Relaxed structures: Zn0.3125Cd0.6875Se/MgSe on ZnTe(001)

Each layer is strained to the substrate's lattice, and an alloy is one quasirandom cell.

A superlattice of the two layers (Cd15Mg24Se48Zn9), relaxed in r2SCAN:
96
Lattice="8.6083 0 0 0 8.6083 0 0 0 34.4549" pbc="T T T"
Cd 4.333 4.288 0.64
Zn 4.333 0.028 0.655
Zn 8.576 0.026 0.659
Zn 8.573 4.279 0.664
Se 2.152 0.003 1.888
Se 6.453 0.104 2.015
Se 2.039 4.308 1.977
Se 6.56 4.21 2.1
Cd 2.132 2.128 3.467
Zn 6.466 2.14 3.463
Cd 2.132 6.487 3.47
Cd 6.471 6.487 3.507
Se 8.493 2.141 4.892
Se 4.408 2.155 4.86
Se 0.019 6.456 5.049
Se 4.28 6.455 5.014
Cd 0.012 0.05 6.505
Cd 4.283 0.053 6.493
Cd 0.013 4.244 6.515
Cd 4.289 4.251 6.503
Se 6.456 0.004 7.999
Se 6.453 4.299 8.032
Se 2.142 0.127 8.078
Se 2.154 4.183 8.109
Zn 2.139 2.14 9.523
Cd 2.127 6.474 9.523
Cd 6.487 6.472 9.537
Cd 6.49 2.135 9.55
Se 4.197 2.045 10.901
Se 0.124 2.156 10.991
Se 4.312 6.567 11.034
Se 8.605 6.455 11.125
Zn 0.016 0.043 12.346
Zn 4.308 0.045 12.343
Zn 0.016 4.263 12.361
Cd 4.314 4.261 12.362
Se 2.16 0.013 13.626
Se 6.468 0.14 13.652
Se 2.047 4.3 13.734
Se 6.581 4.181 13.757
Cd 6.487 6.496 15.111
Cd 2.138 2.122 15.227
Zn 6.486 2.133 15.162
Cd 2.136 6.495 15.198
Se 4.44 2.147 16.586
Se 8.484 2.126 16.641
Se 4.335 6.461 16.678
Se 8.589 6.473 16.733
Mg 4.338 4.282 18.049
Mg 4.339 0.021 18.061
Mg 8.58 0.019 18.11
Mg 8.581 4.279 18.07
Se 2.168 0.02 19.472
Se 6.445 0.003 19.544
Se 2.161 4.279 19.454
Se 6.452 4.296 19.525
Mg 2.157 2.154 20.926
Mg 2.157 6.45 20.884
Mg 6.452 6.449 20.943
Mg 6.452 2.154 20.957
Se 0.016 6.453 22.34
Se 4.288 6.452 22.348
Se 0.01 2.15 22.36
Se 4.295 2.151 22.368
Mg 0.004 4.306 23.78
Mg 4.298 4.306 23.783
Mg 0.004 8.601 23.781
Mg 4.298 8.601 23.784
Se 2.152 4.302 25.209
Se 6.454 4.303 25.201
Se 2.151 8.605 25.215
Se 6.455 8.604 25.207
Mg 2.153 2.153 26.637
Mg 6.449 2.153 26.636
Mg 2.153 6.45 26.636
Mg 6.449 6.45 26.634
Se 8.606 6.441 28.049
Se 4.299 2.156 28.074
Se 8.607 2.164 28.056
Se 4.3 6.449 28.067
Mg 0.002 4.307 29.502
Mg 4.294 4.306 29.512
Mg 0.002 8.602 29.451
Mg 4.293 8.603 29.493
Se 6.456 4.309 30.929
Se 2.125 8.594 30.902
Se 6.474 8.601 30.875
Se 2.144 4.317 30.956
Mg 2.12 2.129 32.333
Mg 6.478 2.128 32.31
Mg 6.477 6.479 32.336
Mg 2.116 6.48 32.389
Se 4.31 2.035 33.679
Se 4.323 6.579 33.731
Se 8.593 2.152 33.785
Se 8.571 6.459 33.839
